Relaxed crystal structures

Mg2MnWN4 (I4/mmm), relaxed in r2SCAN:
{"group": "I4/mmm", "cell": {"a": 4.271, "c": 8.655}, "sites": [["Mg", "4d", 0, 0.5, 0.25], ["Mn", "2a", 0, 0, 0], ["W", "2b", 0, 0, 0.5], ["N", "4c", 0, 0.5, 0], ["N", "4e", 0, 0, 0.2721]]}

Mg2MnWN4 (Pmn21), relaxed in r2SCAN:
{"group": "Pmn2_1", "cell": {"a": 6.727, "b": 5.796, "c": 5.281}, "sites": [["Mg", "4b", 0.248, 0.3309, 0.99], ["Mn", "2a", 0.5, 0.8356, 0.9889], ["W", "2a", 0, 0.8311, -0.0031], ["N", "4b", 0.2304, 0.6776, 0.8879], ["N", "2a", 0, 0.1385, 0.8856], ["N", "2a", 0.5, 0.1732, 0.8489]]}

Mg2MnWN4 (P63/mmc), relaxed in r2SCAN:
{"group": "P6_3/mmc", "cell": {"a": 2.914, "c": 20.369}, "sites": [["Mn", "2a", 0, 0, 0], ["N", "4f", "1/3", "2/3", 0.054], ["Mg", "4f", "2/3", "1/3", 0.1202], ["N", "4e", 0, 0, 0.1864], ["W", "2c", "1/3", "2/3", 0.25]]}

Mg2MnWN4 (P-1), relaxed in r2SCAN:
{"group": "P-1", "cell": {"a": 5.128, "b": 5.349, "c": 5.867, "alpha": 90.38, "beta": 90.22, "gamma": 109.04}, "sites": [["Mg", "2i", 0.2406, 0.4903, 0.3708], ["Mg", "2i", 0.2464, 0.4952, 0.8801], ["Mn", "2i", 0.2451, 0.001, 0.1258], ["W", "2i", 0.2842, 0.002, 0.6203], ["N", "2i", 0.007, 0.7779, 0.8775], ["N", "2i", 0.0106, 0.7728, 0.3722], ["N", "2i", 0.4957, 0.2292, 0.8766], ["N", "2i", 0.497, 0.258, 0.3664]]}

Mg2GaWN4 (P-1), no spin, relaxed in r2SCAN:
{"group": "P-1", "cell": {"a": 5.214, "b": 5.339, "c": 6.086, "alpha": 90.56, "beta": 89.91, "gamma": 108.97}, "sites": [["Mg", "2i", 0.2474, 0.4911, 0.3636], ["Mg", "2i", 0.2466, 0.4962, 0.8775], ["Ga", "2i", 0.2402, -0.002, 0.1013], ["W", "2i", 0.2752, -0.0076, 0.6034], ["N", "2i", 0.0033, 0.7659, 0.8699], ["N", "2i", 0.0133, 0.7769, 0.3868], ["N", "2i", 0.4861, 0.222, 0.8641], ["N", "2i", 0.5073, 0.2581, 0.3779]]}

Mg2MnWN4 (P21), relaxed in r2SCAN:
{"group": "P2_1", "cell": {"a": 5.805, "b": 5.286, "c": 6.706, "beta": 89.98}, "sites": [["Mn", "2a", 0.334, 0.99, -0.0028], ["Mg", "2a", 0.3321, 0.9932, 0.5019], ["Mg", "2a", 0.8371, 0.9912, 0.2501], ["W", "2a", 0.8292, 0.9987, 0.7507], ["N", "2a", 0.6779, 0.8845, 0.9827], ["N", "2a", 0.677, 0.8903, 0.5193], ["N", "2a", 0.1362, 0.8901, 0.7493], ["N", "2a", 0.172, 0.8506, 0.2501]]}

Mg2MnWN4 (P3m1), relaxed in r2SCAN:
{"group": "P3m1", "cell": {"a": 2.91, "c": 10.261}, "sites": [["Mn", "1a", 0, 0, 0], ["N", "1b", "1/3", "2/3", 0.1066], ["Mg", "1c", "2/3", "1/3", 0.2396], ["N", "1a", 0, 0, 0.3695], ["W", "1b", "1/3", "2/3", 0.4959], ["N", "1a", 0, 0, 0.6234], ["Mg", "1b", "1/3", "2/3", 0.7628], ["N", "1c", "2/3", "1/3", 0.892]]}

Mg2MnWN4 (Pmma), relaxed in r2SCAN:
{"group": "Pmma", "cell": {"a": 10.415, "b": 2.884, "c": 5.14}, "sites": [["Mg", "2a", 0, 0, 0], ["Mg", "2d", 0, 0.5, 0.5], ["W", "2e", 0.25, 0, 0.3313], ["Mn", "2f", 0.25, 0.5, 0.7771], ["N", "4i", 0.1306, 0, 0.6577], ["N", "4j", 0.1271, 0.5, 0.176]]}

Mg2MnWN4 (P21/m), relaxed in r2SCAN:
{"group": "P2_1/m", "cell": {"a": 5.115, "b": 2.954, "c": 10.206, "beta": 98.55}, "sites": [["Mn", "2e", 0.2499, 0.25, -0.0001], ["N", "2e", 0.6132, 0.25, 0.1062], ["N", "2e", 0.8815, 0.25, 0.8909], ["Mg", "2e", 0.9906, 0.25, 0.2376], ["Mg", "2e", 0.5139, 0.25, 0.7553], ["N", "2e", 0.374, 0.25, 0.3861], ["N", "2e", 0.1443, 0.25, 0.6374], ["W", "2e", 0.7856, 0.25, 0.4987]]}

Mg2MnWN4 (P63/mmc), relaxed in HSE06:
{"group": "P6_3/mmc", "cell": {"a": 2.904, "c": 20.338}, "sites": [["Mn", "2a", 0, 0, 0], ["N", "4f", "1/3", "2/3", 0.0536], ["Mg", "4f", "2/3", "1/3", 0.1204], ["N", "4e", 0, 0, 0.1867], ["W", "2c", "1/3", "2/3", 0.25]]}

Mg2MnWN4 (Pmn21), relaxed in HSE06:
{"group": "Pmn2_1", "cell": {"a": 6.744, "b": 5.801, "c": 5.292}, "sites": [["Mg", "4b", 0.2478, 0.3308, 0.99], ["Mn", "2a", 0.5, 0.8362, 0.9885], ["W", "2a", 0, 0.8295, 0.9969], ["N", "4b", 0.2281, 0.6768, 0.8869], ["N", "2a", 0, 0.1362, 0.8902], ["N", "2a", 0.5, 0.177, 0.8465]]}
